Relaxed structures: amorphous Ba38Te62 oxide

A learned potential made each cell by melting and quenching, and DFT then relaxed it at 0 K.

A cell of the glass, with its volume free (Ba15O63Te24), relaxed in r2SCAN+rVV10:
102
Lattice="12.5342 0 0 0 12.5342 0 0 0 12.5342" pbc="T T T"
Ba 6.964 5.021 0.1
O 2.612 4.064 0.168
O 1.827 1.284 0.269
O 7.57 12.143 0.512
O 8.165 2.782 0.587
O 11.765 12.354 0.606
O 10.204 9.407 0.703
Te 3.187 5.703 0.835
Te 1.069 12.174 0.82
O 3.904 11.857 1.075
O 10.82 6.706 1.263
Te 4.077 10.037 1.306
Te 9.348 7.852 1.42
Ba 0.552 8.142 1.374
Te 9.732 2.331 1.534
O 0.208 3.102 1.574
O 5.172 3.599 1.839
Te 1.836 2.43 2.094
O 1.903 5.983 2.164
Ba 5.96 0.811 2.258
O 2.568 9.717 2.329
O 7.603 5.986 2.468
O 5.627 10.166 2.476
O 1.118 0.651 2.622
O 9.006 1.071 2.695
O 9.775 3.694 2.807
Ba 9.531 11.056 2.93
Ba 11.986 5.061 3.177
Te 5.07 3.917 3.663
O 11.9 9.484 3.759
O 7.006 3.615 3.861
O 1.624 3.38 3.982
Te 8.007 5.27 4.119
O 7.647 9.18 4.066
O 7.12 11.805 4.092
O 4.711 2.207 4.219
O 4.274 12.006 4.246
O 10.486 7.129 4.427
Te 6.01 10.383 4.444
Ba 1.416 11.204 4.434
O 0.672 7.099 4.531
O 2.844 8.857 5.129
O 10.221 12.163 5.086
Ba 9.486 2.118 5.154
O 6.663 6.029 5.173
Te 2.453 7.051 5.241
Te 11.636 8.348 5.223
O 11.798 3.306 5.405
Te 8.27 8.307 5.714
O 1.359 1.234 5.823
Te 1.069 3.056 5.803
O 9.804 9.485 5.783
Te 4.198 0.269 5.961
O 7.002 9.333 6.614
O 2.854 11.627 6.564
O 5.564 11.681 6.609
O 7.75 3.306 6.716
O 12.218 10.903 6.676
Te 10.494 11.559 6.805
O 2.13 7.065 7.066
O 11.172 0.824 7.222
Ba 3.769 9.431 7.521
Te 6.852 2.092 7.844
Ba 6.698 5.494 7.932
O 8.812 7.385 7.898
O 8.264 0.83 8.075
O 4.633 3.854 8.116
Ba 1.218 0.072 8.298
Te 10.84 2.211 8.618
O 0.125 2.583 8.577
Ba 6.983 10.959 8.634
O 1.499 9.881 9.064
O 7.187 3.115 9.382
O 6.421 8.136 9.475
O 3.678 11.539 9.497
O 3.338 1.726 9.728
O 2.407 4.418 9.713
Ba 1.29 6.774 9.703
O 3.655 8.112 9.739
O 5.97 0.626 9.849
Te 8.798 7.55 9.768
Te 4.08 3.669 9.865
O 10.883 0.892 9.96
O 10.644 6.741 10.035
O 8.139 5.863 10.151
O 10.591 3.645 10.462
O 5.167 5.817 10.56
Te 4.344 0.287 10.672
Te 5.123 7.681 10.79
Te 2.093 10.076 10.807
O 8.518 10.955 10.779
Ba 8.364 1.336 10.905
Ba 11.097 10.811 11.147
O 1.226 11.795 11.141
Ba 0.71 2.979 11.194
O 5.751 10.69 11.297
Te 10.556 5.31 11.379
O 0.605 9.128 11.508
O 12.389 5.439 11.575
O 2.56 6.988 12.159
Te 7.375 10.492 12.214
O 8.405 7.317 12.431

A cell of the glass, with its volume free (Ba14O62Te24), relaxed in r2SCAN+rVV10:
100
Lattice="12.3754 0 0 0 12.3754 0 0 0 12.3754" pbc="T T T"
O 12.195 3.207 0.139
Te 10.707 7.874 0.105
O 8.087 4.316 0.285
Te 6.672 10.569 0.379
O 11.732 12.237 0.402
Te 0.489 10.825 0.794
O 6.412 8.841 0.95
O 9.709 2.125 0.971
O 2.185 12.333 1.184
Ba 7.105 1.971 1.298
O 10.565 4.838 1.419
O 5.706 11.607 1.562
O 4.456 2.123 1.788
Te 0.093 4.736 1.817
Ba 7.866 6.666 1.801
O 2.552 4.334 1.851
O 10.192 8.135 1.859
O 12.284 10.569 2.517
Te 4.046 3.679 2.755
Ba 11.19 0.907 2.873
O 12.256 3.364 3.067
O 7.687 4.198 3.306
O 12.252 6.048 3.349
O 8.2 0.955 3.486
Te 7.919 10.882 3.545
Ba 3.879 12.362 3.592
Te 1.736 6.717 3.993
O 7.774 8.993 3.987
O 1.156 0.432 4.096
Te 4.718 8.562 4.129
O 6.513 6.59 4.184
O 3.495 2.756 4.271
Ba 11.026 8.894 4.267
O 3.338 9.8 4.301
O 9.272 6.948 4.355
O 9.469 11.179 4.551
Ba 10.273 4.623 4.667
O 6.545 11.42 4.681
Te 6.587 4.487 4.762
O 3.653 7.075 4.794
O 1.992 5.082 4.955
O 0.921 7.726 5.308
Te 8.239 1.184 5.354
O 9.886 2.049 5.446
Te 1.288 3.213 5.362
Te 7.802 7.458 5.36
O 7.019 2.645 5.558
O 5.467 8.785 5.823
Te 1.211 12.021 5.785
O 7.78 5.282 6.002
O 3.024 12.287 6.109
O 12.232 3.869 6.36
O 0.688 1.226 6.704
O 9.485 9.088 6.789
O 2.477 3.413 6.934
Ba 2.909 8.64 7.019
O 10.341 5.857 7.089
Te 3.891 4.721 7.26
Ba 7.021 10.654 7.279
O 2.833 6.109 7.828
Ba 10.92 1.949 8.037
O 1.712 10.912 8.105
Te 9.075 5.339 8.351
Te 9.869 8.64 8.549
Ba 2.841 1.287 8.554
Ba 0.314 5.488 8.565
O 8.328 7.103 8.59
O 8.37 0.519 8.694
O 5.303 9.299 8.684
O 11.239 10.341 8.656
O 4.25 3.892 8.871
O 4.979 11.989 8.944
O 1.234 8.268 9.261
O 8.582 9.724 9.355
O 12.374 0.176 9.524
Te 0.522 10.704 9.517
Te 7.086 1.447 9.747
O 0.71 2.919 9.664
O 10.298 5.273 9.746
Te 4.234 10.475 9.717
O 8.265 2.865 10.184
Ba 6.528 7.878 10.537
O 3.735 7.455 10.612
O 10.814 1.873 10.785
O 2.8 11.93 10.843
Ba 9.753 11.735 10.861
O 1.314 6.077 11.038
Te 1.956 7.821 10.963
Te 0.331 1.779 11.116
Te 6.997 4.536 11.133
O 7.343 0.463 11.335
O 5.363 10.339 11.319
O 5.841 3.105 11.438
Ba 3.498 4.611 11.46
O 2.793 2.145 11.582
O 8.998 7.816 11.773
O 5.908 5.787 12.081
O 11.221 9.69 12.103
Te 10.171 3.489 12.183
Te 3.489 0.575 12.299

A cell of the glass, with its volume free (Ba15O63Te24), relaxed in r2SCAN+rVV10:
102
Lattice="12.313 0 0 0 12.313 0 0 0 12.313" pbc="T T T"
O 0.644 4.931 0.067
O 8.017 1.872 0.583
Ba 5.317 1.206 0.894
O 8.039 8.124 0.883
O 0.858 9.289 0.903
Ba 5.307 8.776 1.01
O 3.175 4.305 1.322
Te 5.055 4.636 1.261
Ba 10.783 5.616 1.258
O 8.409 4.448 1.388
O 9.874 10.12 1.501
O 10.645 2.985 1.666
O 4.069 10.989 1.728
O 9.52 0.44 2.136
Te 8.83 2.724 2.078
Te 8.832 8.795 2.429
O 2.748 0.903 2.48
O 5.534 3.331 2.502
Ba 0.874 2.754 2.613
O 10.26 7.662 2.743
O 2.936 8.357 2.668
Te 1.193 8.977 2.746
O 1.503 10.819 3.029
Te 10.797 11.766 3.032
O 0.952 5.527 3.053
O 6.17 7.601 3.209
Te 3.417 11.713 3.314
O 5.275 0.417 3.515
Te 2.738 5.513 3.567
Te 6.887 5.977 3.847
Te 6.993 11.886 3.933
O 11.482 0.994 4.055
O 2.834 3.837 4.363
O 9.75 10.972 4.366
O 6.412 10.286 4.65
O 8.216 6.633 5
Ba 5.235 2.735 5.078
O 5.483 5.679 5.071
Ba 4.519 8.43 5.112
O 0.106 3.193 5.328
O 2.305 6.359 5.316
O 7.209 0.651 5.401
O 7.757 3.781 5.516
Te 9.576 4.109 5.458
O 1.466 8.796 5.456
Te 0.459 7.156 5.612
Te 11.765 1.606 5.989
Te 12.256 10.394 6.026
O 9.936 2.232 6.105
Ba 8.746 9.076 6.06
O 2.753 1.204 6.171
O 11.426 8.696 6.4
O 6.479 8.099 6.813
Ba 2.007 4.028 7.086
O 9.818 4.983 7.056
O 10.908 11.278 7.206
Ba 7.02 5.604 7.424
O 0.72 6.633 7.376
O 1.133 10.634 7.407
O 4.488 9.868 7.538
O 4.635 3.863 7.599
Te 3.096 0.478 7.835
Ba 8.164 0.709 7.794
O 5.056 1.05 7.879
O 12.033 2.506 7.91
O 7.358 10.506 7.9
Te 6.065 9.174 8.283
Ba 2.357 8.612 8.441
O 6.973 2.996 8.625
O 4.559 7.128 8.666
O 2.731 2.014 8.819
O 8.766 7.378 8.799
Te 5.151 2.692 8.97
Ba 11.179 5.943 9.163
Te 11.493 11.06 9.196
O 10.168 0.025 9.577
O 0.634 12.155 9.564
Te 11.823 2.345 9.787
O 10.318 3.424 9.919
O 0.75 3.853 9.881
Te 4.616 5.934 10.099
O 2.182 6.503 10.113
O 6.525 5.94 10.203
O 6.841 0.664 10.316
Te 5.639 11.552 10.415
Te 8.338 7.665 10.6
O 9.759 9.057 10.784
O 0.171 8.065 10.876
O 4.139 0.151 11.046
O 2.734 9.196 11.037
Ba 7.997 3.85 11.088
O 9.427 6.272 11.23
Te 1.926 3.898 11.553
O 11.567 10.731 11.635
O 4.327 6.949 11.686
Te 2.038 7.572 11.661
Ba 8.949 11.899 11.947
O 5.393 3.67 12.021
O 6.362 10.906 12.031
Te 11.226 8.962 12.135
Ba 1.823 11.736 12.052
O 1.421 2.221 12.192

A cell of the glass, with its volume free (Ba15O63Te24), relaxed in r2SCAN+rVV10:
102
Lattice="12.3771 0 0 0 12.3771 0 0 0 12.3771" pbc="T T T"
O 1.809 0.742 0.066
Ba 4.374 9.007 0.217
O 9.98 8.757 0.395
O 1.179 3.573 0.593
O 0.061 10.869 0.637
O 7.197 8.489 0.806
Te 0.487 9.087 0.789
Te 8.584 9.698 1.143
Te 5.352 0.537 1.327
O 4.57 11.255 1.315
Te 3.817 5.333 1.364
Te 9.3 3.32 1.523
O 2.16 9.254 1.603
O 4.443 7.024 1.842
O 5.374 4.424 1.852
O 9.879 0.053 1.99
O 3.89 1.539 1.954
O 7.707 2.696 2.209
O 0.034 1.211 2.293
O 9.474 4.997 2.29
Ba 2.072 11.879 2.485
Ba 7.077 6.322 2.844
O 12.139 9.049 2.774
O 2.886 4.964 2.953
O 8.98 8.961 3.042
Ba 0.461 3.766 3.169
O 0.328 6.409 3.226
Te 10.973 0.658 3.349
Te 11.204 7.479 3.283
O 10.278 2.488 3.408
O 5.844 0.265 3.503
Ba 2.731 7.853 3.842
Ba 4.438 3.006 4.013
O 6.621 9.006 4.211
O 3.766 10.469 4.154
Te 8.519 10.269 4.453
O 6.727 4.223 4.581
Ba 8.022 1.931 4.744
O 10.291 10.625 4.837
O 1.911 2.529 4.893
O 4.909 6.931 4.885
Te 5.008 11.594 4.907
O 1.082 12.161 4.97
O 11.296 7.875 5.175
O 3.876 0.683 5.301
O 7.512 6.779 5.658
Te 6.117 8.036 5.764
Te 1.817 1.069 6.055
O 1.555 8.436 6.146
Te 12.32 9.34 6.152
O 8.28 9.501 6.226
Te 6.662 4.569 6.433
Te 2.783 5.092 6.647
O 12.318 1.739 6.688
O 9.549 1.081 6.784
O 6.392 2.694 6.826
O 8.488 4.403 6.78
Ba 9.699 6.75 7.129
O 1.075 5.386 7.311
Te 11.124 0.422 7.53
O 3.148 3.477 7.49
Te 7.829 11.114 7.637
O 4.752 11.542 7.719
O 11.715 8.669 7.78
O 3.676 6.247 7.877
O 9.498 10.934 8.391
O 6.862 9.739 8.485
Ba 4.769 1.634 8.605
Te 4.583 9.911 8.575
Ba 8.743 2.778 8.895
O 6.356 6.116 8.904
O 2.551 10.226 8.882
Ba 0.561 3.387 8.958
O 10.416 4.952 9.021
Ba 1.569 7.504 9.049
O 11.053 1.425 9.105
O 7.303 0.094 9.17
O 9.388 7.443 9.612
Te 4.747 5.616 9.673
O 0.321 11.54 10.008
O 2.552 1.934 10.112
O 6.471 3.056 10.193
Ba 10.791 9.609 10.197
O 4.261 7.289 10.354
O 4.948 10.292 10.355
Ba 7.109 8.04 10.518
Te 2.021 11.091 10.542
O 1.806 5.135 10.614
Te 10.219 5.969 10.587
O 11.847 6.931 10.651
Te 7.524 12.208 11.061
O 8.955 0.966 11.248
O 1.582 9.336 11.249
O 8.377 10.523 11.207
O 11.564 4.287 11.361
O 5.763 5.354 11.593
O 4.589 0.941 11.805
Te 2.979 2.085 11.94
Te 6.407 3.585 11.994
Ba 11.553 0.857 12.067
Te 0.684 5.177 12.1
O 8.208 4.128 12.223

A cell of the glass, with its volume free (Ba15O63Te24), relaxed in r2SCAN+rVV10:
102
Lattice="12.3554 0 0 0 12.3554 0 0 0 12.3554" pbc="T T T"
O 10.175 9.671 0.156
O 1.864 3.316 0.331
Te 0.443 10.192 0.254
O 2.36 10.317 0.286
Ba 7.762 10.959 0.39
O 10.563 6.849 0.528
Te 0.331 2.163 0.613
Ba 0.813 5.831 0.642
O 5.703 7.603 0.604
Te 4.037 9.046 0.772
O 2.832 7.622 0.894
Ba 4.512 4.594 0.963
O 7.053 5.243 1.052
O 7.144 1.314 1.222
Ba 9.615 4.546 1.286
O 5.233 11.718 1.269
O 11.223 0.674 1.497
O 1.474 0.984 1.54
O 4.444 2.014 1.573
Te 6.966 6.953 1.84
O 11.989 3.406 1.858
O 0.28 9.721 2.039
Te 5.544 0.778 2.448
O 7.247 9.355 2.35
Te 9.793 1.096 2.669
O 9.138 11.71 2.682
Ba 10.149 8.799 2.85
O 5.397 6.695 2.99
O 12.08 6.767 3.045
O 3.168 5.398 3.44
Ba 2.49 2.77 3.483
O 3.715 0.198 3.634
O 5.467 3.912 3.557
Ba 2.117 8 3.642
Ba 0.564 11.961 3.645
O 9.478 5.856 3.684
Te 6.68 9.502 4.172
O 10.8 0.98 4.266
Te 4.814 5.412 4.411
O 6.649 11.354 4.425
Te 11.473 6.023 4.653
Te 8.229 4.695 4.832
O 11.348 10.14 4.778
O 8.215 1.681 4.853
O 8.393 9.239 4.86
O 2.199 10.462 4.906
Te 3.942 11.143 4.93
O 0.886 4.111 5.154
O 7.065 6.137 5.173
O 10.742 7.633 5.43
O 0.878 6.686 5.49
O 3.924 7.979 5.53
O 1.403 1.304 5.632
Te 6.518 1.799 5.641
Ba 9.103 11.69 5.686
O 3.67 2.993 5.947
Ba 11.269 2.616 6.287
O 6.823 3.576 6.275
O 9.352 4.884 6.311
Te 11.807 9.243 6.34
O 4.03 12.202 6.465
Te 1.579 5.108 6.565
O 6.182 9.224 6.834
Ba 8.531 7.603 6.939
Te 2.583 1.875 6.962
O 12.231 11.161 7.05
O 6.956 0.866 7.199
Te 4.787 8.008 7.161
O 10.272 9.508 7.403
O 12.219 5.477 7.503
O 1.419 3.317 7.605
O 10.409 0.63 7.962
O 3.722 9.159 8.201
Te 2.164 11.181 8.47
Ba 6.325 4.295 8.666
Ba 5.869 11.39 8.661
Te 11.434 11.641 8.711
O 11.007 3.462 8.772
O 3.762 5.217 8.836
O 0.748 0.243 9.046
Te 11.277 5.316 9.236
O 7.626 6.649 9.245
O 1.176 9.985 9.507
O 3.44 11.854 9.64
O 8.298 2.954 9.793
O 7.355 9.49 9.909
Te 2.965 4.139 10.163
O 0.455 5.631 10.213
Ba 2.445 7.799 10.175
Te 10.043 2.547 10.331
Te 6.85 7.808 10.511
O 4.566 3.255 10.712
O 6.889 0.511 10.934
O 10.514 4.256 11.081
O 4.424 9.215 11.335
O 3.028 5.534 11.42
Te 10.318 8.091 11.535
Te 7.145 2.12 11.81
O 0.177 8.457 11.822
O 8.272 7.783 11.853
Ba 3.378 0.551 12.019
O 9.051 2.185 12.151

A cell of the glass, with its volume free (Ba14O62Te24), relaxed in r2SCAN+rVV10:
100
Lattice="12.2301 0 0 0 12.2301 0 0 0 12.2301" pbc="T T T"
Te 3.137 5.555 0.16
O 11.899 1.378 0.313
O 2.228 3.933 0.315
O 11.613 5.419 0.349
O 0.594 11.12 0.341
Te 0.665 9.267 0.583
Ba 9.492 2.684 0.841
O 7.113 1.29 0.859
Te 5.393 1.911 0.924
O 5.649 3.775 1.044
Ba 9.62 6.958 0.976
O 10.056 12.206 1.446
O 6.334 6.46 1.514
O 11.259 9.034 1.508
Ba 7.904 10.976 1.588
O 1.954 1.115 1.817
Te 11.879 0.313 1.851
O 2.985 6.177 1.934
Ba 4.497 8.678 1.987
O 5.271 11.162 2.482
Ba 0.709 4.368 2.618
O 10.04 4.589 2.675
O 1.317 9.387 2.692
O 11.461 2.082 2.783
O 7.202 8.822 2.935
Te 2.707 1.087 3.517
Ba 4.923 4.592 3.467
O 2.844 2.938 3.742
O 9.025 6.923 3.669
Te 12.023 8.796 3.719
Te 7.22 7.254 3.885
O 5.814 1.862 4.033
O 7.555 4.627 4.283
Te 5.61 11.524 4.279
O 7.459 11.481 4.274
Te 9.418 4.657 4.425
O 11.361 10.344 4.483
O 1.218 0.833 4.653
Te 11.233 1.763 4.745
O 9.467 2.688 4.757
O 1.673 5.668 4.911
O 5.134 9.59 4.865
O 12.095 3.365 5.1
Te 2.623 7.223 5.304
O 0.942 8.446 5.289
Te 6.135 2.219 5.841
O 4.529 6.28 5.753
O 7.394 7.866 5.818
O 5.057 3.729 5.933
Ba 9.131 11.017 6.268
O 4.697 1.145 6.462
Ba 2.268 2.967 6.528
O 10.024 8.299 6.781
Te 5.247 9.377 6.81
Ba 0.702 10.878 6.807
O 11.535 1.156 6.865
Ba 11.997 6.095 7.031
O 2.358 7.145 7.118
O 6.608 10.573 7.076
O 3.724 10.529 7.159
Te 5.353 5.596 7.349
O 9.025 5.736 7.258
Te 8.474 7.493 7.385
O 2.305 0.466 7.545
O 0.226 3.62 8.136
Te 3.947 0.081 8.241
O 8.605 0.368 8.191
O 3.917 4.632 8.224
Te 11.216 2.234 8.423
O 0.372 8.313 8.425
O 5.167 7.026 8.53
O 10.889 10.451 8.64
O 3.497 2.139 9.074
O 6.238 3.295 9.076
Te 11.053 8.715 9.351
O 12.152 1.111 9.544
Ba 2.856 8.108 9.457
Te 7.432 0.646 9.596
Ba 8.677 4.341 9.566
O 5.126 9.768 9.668
Te 4.56 3.477 9.836
O 11.049 6.117 9.814
O 3.066 11.475 9.946
O 8.608 1.759 10.519
O 10.794 3.525 10.737
Te 7.463 9.118 10.75
O 7.796 11.322 10.672
Te 12.084 4.901 10.844
Ba 10.539 11.782 10.944
O 11.941 9.248 10.958
Te 4.534 10.739 11.147
O 7.445 7.095 11.163
Ba 1.866 1.387 11.319
O 4.894 1.886 11.307
O 1.948 6.62 11.431
O 8.953 9.258 11.857
O 3.392 9.498 11.943
Te 6.509 5.621 12.084
O 6.182 9.493 12.112
O 8.171 4.801 12.186
